Relaxed structures from a DFT study of Cl at the Σ5 (310)[001] symmetric tilt grain boundary in fcc Rh

They can include metastable forms and reference structures, such as a clean host or a free molecule. Learned potentials proposed many of the starting structures, and made any amorphous part.

A periodic cell (ClRh151), relaxed in r2SCAN with the first 24 atoms held:
152
Lattice="7.6012 6.0093 0 -7.6012 6.0093 0 0 0 23.541" pbc="T T T"
Rh -1.9 2.79 0.584
Rh 1.9 2.79 0.584
Rh -1.9 8.799 0.584
Rh 1.9 8.799 0.584
Rh 0 0.885 0.99
Rh -3.801 6.894 0.99
Rh 0 6.894 0.99
Rh 3.801 6.894 0.99
Rh -5.701 5.105 1.767
Rh -1.9 5.105 1.767
Rh 1.9 5.105 1.767
Rh 5.701 5.105 1.767
Rh -1.9 2.1 21.774
Rh 1.9 2.1 21.774
Rh -1.9 8.109 21.774
Rh 1.9 8.109 21.774
Rh -3.8 3.89 22.551
Rh 0 3.889 22.551
Rh 3.8 3.89 22.551
Rh 0 9.899 22.551
Rh -5.701 5.795 22.957
Rh -1.9 5.795 22.957
Rh 1.9 5.794 22.957
Rh 5.701 5.795 22.957
Rh -3.801 3.304 2.266
Rh -0.001 3.304 2.263
Rh 3.8 3.304 2.262
Rh 0 9.312 2.264
Rh -1.901 1.509 2.852
Rh 1.899 1.507 2.85
Rh -1.901 7.517 2.851
Rh 1.901 7.517 2.852
Rh -3.802 5.704 3.48
Rh -0.001 5.705 3.48
Rh 3.8 5.705 3.478
Rh -0.007 11.713 3.478
Rh -1.903 3.903 4.109
Rh 1.895 3.903 4.104
Rh -1.907 9.907 4.116
Rh 1.898 9.912 4.108
Rh -0.006 2.109 4.682
Rh -3.807 8.121 4.676
Rh -0.001 8.12 4.683
Rh 3.8 8.118 4.683
Rh -5.706 6.33 5.254
Rh -1.903 6.326 5.258
Rh 1.896 6.331 5.26
Rh 5.695 6.327 5.26
Rh -3.802 4.518 5.881
Rh -0.004 4.52 5.883
Rh 3.783 4.53 5.887
Rh -0.003 10.534 5.882
Rh -1.904 2.713 6.505
Rh 1.891 2.716 6.495
Rh -1.908 8.735 6.491
Rh 1.896 8.719 6.503
Rh -0.007 0.924 7.074
Rh -3.812 6.939 7.064
Rh -0.01 6.931 7.079
Rh 3.792 6.938 7.082
Rh -5.707 5.136 7.649
Rh -1.899 5.139 7.675
Rh 1.891 5.144 7.664
Rh 5.691 5.157 7.663
Rh -3.806 3.328 8.288
Rh -0.002 3.343 8.29
Rh 3.792 3.34 8.272
Rh -0.006 9.344 8.277
Rh -1.909 1.526 8.918
Rh 1.879 1.535 8.891
Rh -1.898 7.545 8.853
Rh 1.888 7.532 8.914
Rh -3.849 5.714 9.425
Rh 3.79 5.736 9.508
Rh -0.019 5.751 9.495
Rh -0.007 11.748 9.489
Rh -1.886 3.914 10.011
Rh 1.904 3.926 10.014
Rh -1.899 9.934 9.994
Rh 1.881 9.934 10.013
Rh 0.003 2.129 10.76
Rh 3.785 8.134 10.776
Rh -3.839 8.223 10.751
Rh 0.015 8.207 10.766
Rh 1.87 6.249 11.186
Rh 5.7 6.237 11.191
Rh -5.732 6.257 11.186
Cl -2.482 6.273 11.373
Rh -1.9 3.158 12.36
Rh 1.891 3.174 12.366
Rh 1.892 9.185 12.366
Rh -1.889 9.275 12.359
Rh -3.882 5.016 12.815
Rh 0.06 5.036 12.804
Rh 3.782 5.113 12.754
Rh 0.011 11.126 12.769
Rh -1.835 6.919 13.515
Rh -5.701 6.88 13.564
Rh 1.898 6.882 13.556
Rh 5.699 6.867 13.557
Rh -3.79 8.701 14.04
Rh -0.002 2.666 14.052
Rh 0.007 8.709 14.058
Rh 3.804 8.666 14.062
Rh -1.89 4.481 14.62
Rh 1.904 4.473 14.636
Rh -1.902 10.493 14.644
Rh 1.902 10.481 14.641
Rh 0.001 0.28 15.274
Rh -3.795 6.304 15.258
Rh 0.008 6.291 15.261
Rh 3.799 6.288 15.269
Rh -1.898 2.091 15.891
Rh 1.909 2.092 15.889
Rh -1.897 8.093 15.873
Rh 1.903 8.101 15.896
Rh -3.793 3.891 16.46
Rh -0.001 3.89 16.463
Rh 3.797 3.888 16.462
Rh -0.001 9.895 16.472
Rh -5.698 5.682 17.041
Rh -1.899 5.682 17.036
Rh 1.903 5.681 17.048
Rh 5.701 5.68 17.046
Rh 0.001 1.487 17.663
Rh -3.797 7.493 17.66
Rh 0 7.492 17.663
Rh 3.802 7.495 17.665
Rh -1.899 3.297 18.284
Rh 1.9 3.294 18.283
Rh -1.9 9.299 18.282
Rh 1.902 9.305 18.285
Rh -3.8 5.088 18.859
Rh -0.001 5.088 18.861
Rh 3.801 5.087 18.859
Rh 0.002 11.098 18.858
Rh -5.701 6.886 19.434
Rh -1.903 6.884 19.434
Rh 1.899 6.885 19.436
Rh 5.701 6.887 19.436
Rh 0 2.685 20.063
Rh -3.8 8.692 20.061
Rh 0 8.693 20.062
Rh 3.801 8.693 20.063
Rh -1.9 4.502 20.692
Rh 1.901 4.502 20.691
Rh -1.899 10.512 20.69
Rh 1.902 10.511 20.692
Rh 0.001 0.289 21.275
Rh -3.8 6.299 21.275
Rh 0 6.299 21.276
Rh 3.801 6.297 21.275

A periodic cell (ClRh151), relaxed in r2SCAN with the first 24 atoms held:
152
Lattice="7.6012 6.0093 0 -7.6012 6.0093 0 0 0 23.541" pbc="T T T"
Rh -1.9 2.79 0.584
Rh 1.9 2.79 0.584
Rh -1.9 8.799 0.584
Rh 1.9 8.799 0.584
Rh 0 0.885 0.99
Rh -3.801 6.894 0.99
Rh 0 6.894 0.99
Rh 3.801 6.894 0.99
Rh -5.701 5.105 1.767
Rh -1.9 5.105 1.767
Rh 1.9 5.105 1.767
Rh 5.701 5.105 1.767
Rh -1.9 2.1 21.774
Rh 1.9 2.1 21.774
Rh -1.9 8.109 21.774
Rh 1.9 8.109 21.774
Rh -3.8 3.89 22.551
Rh 0 3.889 22.551
Rh 3.8 3.89 22.551
Rh 0 9.899 22.551
Rh -5.701 5.795 22.957
Rh -1.9 5.795 22.957
Rh 1.9 5.794 22.957
Rh 5.701 5.795 22.957
Rh -3.801 3.298 2.263
Rh -0.001 3.295 2.263
Rh 3.801 3.297 2.261
Rh 0.001 9.305 2.262
Rh -5.698 7.51 2.849
Rh -1.901 7.509 2.849
Rh 1.903 7.509 2.845
Rh 5.7 7.508 2.846
Rh -3.801 5.692 3.48
Rh -0.004 5.693 3.476
Rh 3.8 5.691 3.482
Rh 0.002 11.702 3.476
Rh -1.902 3.886 4.104
Rh 1.898 3.888 4.101
Rh -1.899 9.897 4.101
Rh 1.901 9.895 4.104
Rh 0.001 2.09 4.677
Rh -3.801 8.098 4.681
Rh -0.003 8.101 4.677
Rh 3.799 8.097 4.675
Rh -5.7 6.306 5.256
Rh -1.903 6.306 5.256
Rh 1.89 6.311 5.255
Rh 5.71 6.31 5.255
Rh -3.802 4.494 5.879
Rh -0.005 4.494 5.873
Rh 3.799 4.508 5.857
Rh 0.001 10.503 5.874
Rh -1.905 2.682 6.493
Rh 1.896 2.686 6.495
Rh -1.902 8.696 6.495
Rh 1.901 8.693 6.494
Rh -0.007 0.892 7.067
Rh -3.804 6.907 7.092
Rh 0.002 6.902 7.065
Rh 3.796 6.909 7.076
Rh 1.894 5.107 7.639
Rh 5.699 5.107 7.64
Rh -5.703 5.102 7.65
Rh -1.905 5.102 7.65
Rh 3.797 3.316 8.232
Rh -3.804 3.278 8.277
Rh -0.016 3.295 8.268
Rh 0.008 9.303 8.27
Rh -5.714 7.475 8.891
Rh -1.896 7.476 8.892
Rh 1.896 7.486 8.912
Rh 5.697 7.486 8.913
Rh -3.803 5.663 9.467
Rh -0.01 5.696 9.49
Rh 3.797 5.69 9.485
Rh 0.002 11.703 9.491
Rh -1.907 3.884 9.997
Rh 1.851 3.903 9.955
Rh -1.859 9.912 9.957
Rh 1.901 9.893 9.998
Rh 0.012 2.096 10.76
Rh -0.015 8.105 10.76
Rh 3.798 8.104 10.789
Rh -5.7 6.194 11.183
Rh -1.905 6.194 11.182
Rh 1.896 6.198 11.188
Rh 5.698 6.2 11.188
Cl -3.806 8.485 11.19
Rh -1.899 3.217 12.353
Rh 1.882 3.256 12.376
Rh 1.891 9.226 12.354
Rh -1.89 9.259 12.377
Rh -3.806 5.111 12.771
Rh -0.006 5.125 12.792
Rh 3.795 5.203 12.829
Rh -0.006 11.136 12.79
Rh -5.71 6.912 13.543
Rh -1.9 6.912 13.543
Rh 1.887 6.923 13.547
Rh 5.705 6.923 13.547
Rh 0 2.718 14.049
Rh -0.007 8.729 14.049
Rh 3.797 8.72 14.043
Rh -3.806 8.747 14.134
Rh -5.704 4.512 14.627
Rh -1.906 4.512 14.627
Rh 1.885 4.529 14.659
Rh 5.707 4.527 14.658
Rh -0.006 0.322 15.27
Rh -3.804 6.323 15.255
Rh 0 6.332 15.271
Rh 3.797 6.334 15.275
Rh -1.904 2.127 15.892
Rh 1.897 2.122 15.89
Rh -1.899 8.131 15.89
Rh 1.902 8.135 15.892
Rh -3.803 3.918 16.462
Rh -0.005 3.917 16.469
Rh 3.798 3.927 16.485
Rh 0.001 9.925 16.468
Rh -5.705 5.708 17.04
Rh -1.904 5.707 17.04
Rh 1.894 5.713 17.051
Rh 5.701 5.712 17.051
Rh -0.003 1.509 17.666
Rh -3.803 7.515 17.663
Rh -0.002 7.518 17.666
Rh 3.798 7.52 17.669
Rh -1.903 3.317 18.285
Rh 1.897 3.315 18.289
Rh -1.9 9.325 18.29
Rh 1.9 9.326 18.285
Rh -3.803 5.105 18.859
Rh -0.004 5.107 18.863
Rh 3.798 5.109 18.866
Rh -0.002 11.117 18.863
Rh -5.704 6.9 19.435
Rh -1.904 6.9 19.435
Rh 1.9 6.901 19.44
Rh 5.695 6.901 19.44
Rh -0.003 2.696 20.063
Rh -3.803 8.704 20.063
Rh -0.001 8.705 20.064
Rh 3.8 8.708 20.069
Rh -5.702 4.51 20.692
Rh -1.9 4.511 20.691
Rh 1.9 4.509 20.694
Rh 5.702 4.51 20.694
Rh 0 0.297 21.277
Rh -3.802 6.304 21.275
Rh 0 6.307 21.278
Rh 3.8 6.307 21.283

A periodic cell (ClRh151), relaxed in r2SCAN with the first 24 atoms held:
152
Lattice="7.6012 6.0093 0 -7.6012 6.0093 0 0 0 23.541" pbc="T T T"
Rh -1.9 2.79 0.584
Rh 1.9 2.79 0.584
Rh -1.9 8.799 0.584
Rh 1.9 8.799 0.584
Rh 0 0.885 0.99
Rh -3.801 6.894 0.99
Rh 0 6.894 0.99
Rh 3.801 6.894 0.99
Rh -5.701 5.105 1.767
Rh -1.9 5.105 1.767
Rh 1.9 5.105 1.767
Rh 5.701 5.105 1.767
Rh -1.9 2.1 21.774
Rh 1.9 2.1 21.774
Rh -1.9 8.109 21.774
Rh 1.9 8.109 21.774
Rh -3.8 3.89 22.551
Rh 0 3.889 22.551
Rh 3.8 3.89 22.551
Rh 0 9.899 22.551
Rh -5.701 5.795 22.957
Rh -1.9 5.795 22.957
Rh 1.9 5.794 22.957
Rh 5.701 5.795 22.957
Rh -3.796 3.286 2.263
Rh 0.002 3.285 2.264
Rh 3.802 3.289 2.261
Rh 0.001 9.294 2.265
Rh -5.694 7.499 2.848
Rh -1.896 7.498 2.85
Rh 1.903 7.496 2.849
Rh 5.707 7.492 2.862
Rh -3.794 5.676 3.477
Rh 0.001 5.674 3.482
Rh 3.799 5.674 3.485
Rh 0.001 11.687 3.472
Rh -1.894 3.863 4.104
Rh 1.904 3.869 4.104
Rh -1.899 9.873 4.105
Rh 1.906 9.875 4.097
Rh 0.015 2.069 4.688
Rh -3.794 8.076 4.678
Rh 0.001 8.07 4.685
Rh 3.801 8.073 4.684
Rh -5.695 6.278 5.243
Rh -1.895 6.281 5.261
Rh 1.904 6.274 5.261
Rh 5.7 6.275 5.26
Rh -3.788 4.461 5.87
Rh 0.001 4.465 5.882
Rh 3.804 4.455 5.889
Rh 0.004 10.479 5.853
Rh -1.893 2.646 6.492
Rh 1.9 2.641 6.491
Rh 1.907 8.646 6.481
Rh -1.9 8.667 6.511
Rh 0.001 0.85 7.077
Rh -3.802 6.863 7.064
Rh 0.009 6.855 7.097
Rh 3.807 6.85 7.079
Rh 5.712 5.044 7.647
Rh -5.695 5.066 7.617
Rh -1.889 5.067 7.66
Rh 1.898 5.055 7.662
Rh 0.076 9.302 8.228
Rh -3.797 3.223 8.253
Rh 0.004 3.233 8.277
Rh 3.809 3.248 8.286
Rh -5.691 7.43 8.913
Rh -1.981 7.391 8.917
Rh 1.901 7.43 8.928
Rh 5.705 7.396 8.916
Rh -3.829 5.611 9.449
Rh 0.008 5.625 9.518
Rh 3.83 5.62 9.453
Rh 0.019 11.683 9.478
Rh -1.903 3.781 9.951
Rh 1.927 3.795 9.966
Rh 1.97 9.841 9.973
Cl -1.065 9.04 10.25
Rh -0.019 2.02 10.832
Rh 3.812 8.026 10.802
Rh -3.882 7.984 10.873
Rh -2.011 6.012 11.191
Rh 2.012 6.047 11.179
Rh 5.685 6.047 11.159
Rh -5.702 6.129 11.195
Rh 0.034 7.563 11.684
Rh -1.924 3.291 12.344
Rh -2.036 9.512 12.263
Rh 1.884 3.3 12.357
Rh 1.918 9.345 12.358
Rh -3.822 5.186 12.848
Rh -0.011 5.158 12.792
Rh 0 11.244 12.805
Rh 3.759 5.22 12.86
Rh -5.719 6.983 13.526
Rh -1.928 7.019 13.483
Rh 1.877 7.002 13.5
Rh 5.685 6.982 13.497
Rh -0.017 2.768 14.033
Rh -3.808 8.792 14.039
Rh -0.032 8.848 14.049
Rh 3.792 8.779 14.052
Rh -1.908 4.578 14.636
Rh 1.874 4.578 14.646
Rh -5.715 4.581 14.655
Rh 5.685 4.578 14.658
Rh -3.805 6.393 15.249
Rh -0.022 6.392 15.244
Rh -0.017 0.367 15.267
Rh 3.79 6.386 15.263
Rh -1.912 2.174 15.868
Rh 1.89 2.175 15.876
Rh -1.91 8.184 15.874
Rh 1.878 8.188 15.872
Rh -3.809 3.967 16.461
Rh -0.011 3.961 16.459
Rh 3.789 3.966 16.463
Rh -0.017 9.972 16.476
Rh -5.715 5.752 17.048
Rh -1.909 5.753 17.034
Rh 1.884 5.755 17.035
Rh 5.696 5.756 17.055
Rh -0.008 1.549 17.658
Rh -3.81 7.553 17.655
Rh -0.012 7.553 17.657
Rh 3.786 7.556 17.652
Rh -1.91 3.345 18.278
Rh 1.895 3.348 18.279
Rh -1.91 9.356 18.284
Rh 1.891 9.358 18.279
Rh -3.809 5.134 18.856
Rh -0.008 5.131 18.855
Rh 3.791 5.138 18.857
Rh -0.009 11.151 18.869
Rh -5.707 6.926 19.435
Rh -1.909 6.922 19.43
Rh 1.891 6.925 19.43
Rh 5.691 6.928 19.436
Rh -0.004 2.716 20.063
Rh -3.805 8.726 20.063
Rh -0.005 8.723 20.061
Rh 3.794 8.726 20.064
Rh -5.705 4.523 20.689
Rh -1.904 4.522 20.687
Rh 1.897 4.522 20.689
Rh 5.698 4.523 20.691
Rh -0.002 0.309 21.28
Rh -3.802 6.317 21.275
Rh -0.002 6.316 21.273
Rh 3.798 6.317 21.276

A periodic cell (ClRh152), relaxed in r2SCAN with the first 24 atoms held:
153
Lattice="7.6012 6.0093 0 -7.6012 6.0093 0 0 0 23.541" pbc="T T T"
Rh -1.9 2.79 0.584
Rh 1.9 2.79 0.584
Rh -1.9 8.799 0.584
Rh 1.9 8.799 0.584
Rh 0 0.885 0.99
Rh -3.801 6.894 0.99
Rh 0 6.894 0.99
Rh 3.801 6.894 0.99
Rh -5.701 5.105 1.767
Rh -1.9 5.105 1.767
Rh 1.9 5.105 1.767
Rh 5.701 5.105 1.767
Rh -1.9 2.1 21.774
Rh 1.9 2.1 21.774
Rh -1.9 8.109 21.774
Rh 1.9 8.109 21.774
Rh -3.8 3.89 22.551
Rh 0 3.889 22.551
Rh 3.8 3.89 22.551
Rh 0 9.899 22.551
Rh -5.701 5.795 22.957
Rh -1.9 5.795 22.957
Rh 1.9 5.794 22.957
Rh 5.701 5.795 22.957
Rh 0 9.314 2.249
Rh -3.801 3.302 2.251
Rh 0 3.299 2.261
Rh 3.801 3.303 2.251
Rh -1.898 1.504 2.844
Rh 1.901 1.504 2.843
Rh -1.898 7.514 2.836
Rh 1.899 7.514 2.836
Rh -3.806 5.699 3.469
Rh -0.001 5.699 3.47
Rh 3.804 5.7 3.468
Rh -0.001 11.708 3.472
Rh -1.906 3.893 4.095
Rh 1.905 3.893 4.095
Rh -1.899 9.902 4.091
Rh 1.897 9.902 4.092
Rh 0 2.094 4.673
Rh -3.805 8.111 4.662
Rh -0.001 8.11 4.654
Rh 3.805 8.111 4.662
Rh -5.704 6.316 5.247
Rh -1.915 6.325 5.234
Rh 1.914 6.324 5.233
Rh 5.702 6.316 5.247
Rh -0.002 4.519 5.833
Rh -3.814 4.506 5.863
Rh 3.809 4.505 5.863
Rh -0.002 10.52 5.868
Rh -1.901 2.695 6.485
Rh 1.895 2.696 6.485
Rh -1.893 8.712 6.468
Rh 1.89 8.71 6.467
Rh -3.808 6.922 7.045
Rh -0.004 6.927 7.029
Rh 3.803 6.92 7.046
Rh -0.003 0.907 7.091
Rh -1.902 5.124 7.596
Rh 1.894 5.125 7.595
Rh 5.717 5.123 7.649
Rh -5.723 5.123 7.65
Rh -3.812 3.305 8.238
Rh -0.003 3.326 8.198
Rh 3.805 3.304 8.238
Rh -0.002 9.314 8.267
Rh -1.886 1.495 8.908
Rh 1.877 1.496 8.91
Rh -1.903 7.502 8.867
Rh 1.894 7.502 8.868
Rh -3.8 5.72 9.418
Rh 3.793 5.718 9.418
Rh -0.004 5.789 9.409
Rh -0.003 11.733 9.528
Rh -1.983 3.938 9.933
Rh 1.977 3.941 9.932
Rh -1.915 9.877 9.969
Rh 1.908 9.877 9.97
Rh -3.798 8.107 10.706
Rh 3.795 8.108 10.706
Rh -0.002 8.14 10.763
Cl -0.001 3.592 11.089
Rh -5.547 6.094 11.192
Rh 5.54 6.091 11.194
Rh -1.934 6.249 11.182
Rh 1.929 6.25 11.182
Rh -0.006 1.421 11.814
Rh -2.057 3.205 12.397
Rh 2.047 3.203 12.398
Rh -1.926 9.2 12.353
Rh 1.919 9.199 12.353
Rh -0.007 5.206 12.836
Rh -0.005 11.047 12.761
Rh -3.8 5.113 12.854
Rh 3.786 5.114 12.854
Rh -5.681 6.887 13.56
Rh -1.919 6.899 13.57
Rh 1.909 6.899 13.57
Rh 5.671 6.888 13.56
Rh -0.003 2.728 14.14
Rh -3.781 8.697 14.114
Rh -0.004 8.679 14.054
Rh 3.773 8.697 14.114
Rh -1.888 10.49 14.65
Rh 1.878 10.489 14.649
Rh -1.917 4.499 14.697
Rh 1.908 4.498 14.698
Rh -0.004 0.295 15.273
Rh -3.806 6.301 15.295
Rh -0.003 6.287 15.285
Rh 3.799 6.301 15.296
Rh -1.902 2.105 15.914
Rh 1.899 2.105 15.916
Rh -1.885 8.108 15.911
Rh 1.882 8.109 15.912
Rh -3.814 3.903 16.494
Rh -0.004 3.9 16.508
Rh 3.81 3.902 16.494
Rh -0.003 9.905 16.477
Rh -5.712 5.69 17.055
Rh -1.893 5.693 17.08
Rh 1.887 5.691 17.08
Rh 5.704 5.691 17.055
Rh -0.003 1.49 17.68
Rh -3.801 7.5 17.677
Rh -0.003 7.505 17.697
Rh 3.796 7.5 17.675
Rh -1.906 3.302 18.304
Rh 1.902 3.302 18.303
Rh -1.9 9.31 18.298
Rh 1.898 9.31 18.297
Rh -3.805 5.097 18.874
Rh -0.002 5.102 18.895
Rh 3.799 5.098 18.874
Rh -0.003 11.101 18.872
Rh -5.705 6.889 19.445
Rh 5.697 6.888 19.445
Rh -1.906 6.891 19.453
Rh 1.899 6.892 19.453
Rh -0.002 2.687 20.069
Rh -3.802 8.699 20.072
Rh -0.001 8.703 20.08
Rh 3.798 8.699 20.072
Rh -5.699 4.505 20.699
Rh -1.9 4.504 20.701
Rh 1.901 4.505 20.7
Rh 5.699 4.505 20.699
Rh -0.001 0.292 21.279
Rh -3.802 6.305 21.287
Rh -0.001 6.305 21.294
Rh 3.801 6.304 21.286

A periodic cell (ClRh152), relaxed in r2SCAN with the first 24 atoms held:
153
Lattice="7.6012 6.0093 0 -7.6012 6.0093 0 0 0 23.541" pbc="T T T"
Rh -1.9 2.79 0.584
Rh 1.9 2.79 0.584
Rh -1.9 8.799 0.584
Rh 1.9 8.799 0.584
Rh 0 0.885 0.99
Rh -3.801 6.894 0.99
Rh 0 6.894 0.99
Rh 3.801 6.894 0.99
Rh -5.701 5.105 1.767
Rh -1.9 5.105 1.767
Rh 1.9 5.105 1.767
Rh 5.701 5.105 1.767
Rh -1.9 2.1 21.774
Rh 1.9 2.1 21.774
Rh -1.9 8.109 21.774
Rh 1.9 8.109 21.774
Rh -3.8 3.89 22.551
Rh 0 3.889 22.551
Rh 3.8 3.89 22.551
Rh 0 9.899 22.551
Rh -5.701 5.795 22.957
Rh -1.9 5.795 22.957
Rh 1.9 5.794 22.957
Rh 5.701 5.795 22.957
Rh -3.797 3.297 2.242
Rh 0.006 3.29 2.254
Rh 3.804 3.291 2.259
Rh 0.004 9.303 2.25
Rh -5.693 7.501 2.842
Rh -1.897 7.501 2.84
Rh 1.905 7.498 2.844
Rh 5.71 7.502 2.837
Rh -3.799 5.681 3.469
Rh 0.005 5.684 3.463
Rh 3.812 5.681 3.467
Rh 0.01 11.692 3.47
Rh -1.893 3.873 4.086
Rh 1.91 3.87 4.094
Rh -1.889 9.883 4.09
Rh 1.91 9.879 4.085
Rh 3.818 8.094 4.637
Rh 0.022 2.072 4.672
Rh -3.793 8.078 4.669
Rh 0.001 8.087 4.661
Rh -5.689 6.287 5.249
Rh -1.893 6.285 5.234
Rh 1.908 6.291 5.232
Rh 5.724 6.293 5.236
Rh 0.009 4.479 5.838
Rh 3.813 4.478 5.848
Rh -3.798 4.474 5.86
Rh 0.023 10.483 5.859
Rh -1.888 2.653 6.459
Rh 1.922 2.667 6.498
Rh -1.875 8.659 6.467
Rh 1.921 8.67 6.452
Rh 0.005 6.868 7.042
Rh 3.808 6.886 7
Rh 0.022 0.863 7.076
Rh -3.782 6.871 7.072
Rh -1.902 5.071 7.617
Rh 1.915 5.06 7.612
Rh 5.732 5.082 7.605
Rh -5.684 5.079 7.654
Rh -3.788 3.23 8.237
Rh -0.043 3.309 8.206
Rh 3.854 3.259 8.189
Rh 0.025 9.233 8.222
Rh -5.58 7.391 8.927
Rh -1.901 7.428 8.916
Rh 1.895 7.41 8.866
Rh 5.758 7.449 8.906
Rh 3.83 5.79 9.313
Rh 0.006 5.684 9.426
Rh -3.758 5.614 9.481
Rh 0.002 11.662 9.474
Rh -1.748 9.808 9.935
Rh 1.911 9.767 9.923
Rh -1.944 3.808 9.958
Cl 1.046 3.033 10.258
Rh 3.417 3.728 10.649
Rh 0.032 8.01 10.799
Rh 3.799 8.045 10.774
Rh 1.941 6.013 11.139
Rh -5.708 5.907 11.199
Rh -1.797 6.04 11.199
Rh 5.553 6.014 11.181
Rh -0.087 1.532 11.718
Rh -3.792 7.505 11.736
Rh 1.889 9.267 12.34
Rh -1.965 3.306 12.367
Rh -1.905 9.303 12.352
Rh 1.822 3.408 12.498
Rh -3.822 5.11 12.867
Rh -0.039 5.2 12.89
Rh 3.765 5.192 12.883
Rh -0.031 11.142 12.851
Rh -5.729 6.951 13.529
Rh -1.918 6.965 13.532
Rh 1.872 6.95 13.503
Rh 5.663 6.963 13.522
Rh -0.02 8.752 14.049
Rh -0.066 2.776 14.128
Rh 3.766 8.732 14.076
Rh -3.821 8.781 14.117
Rh -5.723 4.534 14.66
Rh -1.933 4.549 14.684
Rh 5.681 4.551 14.675
Rh 1.864 4.564 14.751
Rh -0.023 0.346 15.278
Rh 3.772 6.347 15.3
Rh -3.826 6.358 15.28
Rh -0.026 6.36 15.295
Rh -1.941 2.137 15.916
Rh 1.876 2.143 15.909
Rh 1.879 8.15 15.884
Rh -1.916 8.16 15.901
Rh -3.824 3.939 16.481
Rh -0.029 3.941 16.511
Rh 3.784 3.941 16.508
Rh -0.016 9.947 16.475
Rh -5.721 5.729 17.053
Rh -1.916 5.733 17.071
Rh 1.881 5.733 17.1
Rh 5.675 5.726 17.069
Rh -0.021 1.521 17.675
Rh -3.816 7.532 17.677
Rh -0.015 7.537 17.677
Rh 3.777 7.538 17.688
Rh -1.916 3.33 18.301
Rh 1.886 3.326 18.305
Rh -1.913 9.337 18.298
Rh 1.884 9.337 18.292
Rh -3.816 5.117 18.869
Rh -0.012 5.128 18.889
Rh 3.786 5.126 18.892
Rh -0.015 11.127 18.867
Rh -5.713 6.907 19.442
Rh -1.915 6.911 19.449
Rh 5.688 6.911 19.448
Rh 1.886 6.92 19.461
Rh -0.008 2.705 20.072
Rh -3.809 8.714 20.073
Rh -0.009 8.717 20.075
Rh 3.791 8.718 20.076
Rh -5.708 4.515 20.697
Rh -1.905 4.514 20.7
Rh 1.894 4.517 20.702
Rh 5.694 4.515 20.698
Rh -0.003 0.302 21.28
Rh -3.805 6.311 21.281
Rh -0.006 6.315 21.294
Rh 3.798 6.315 21.293
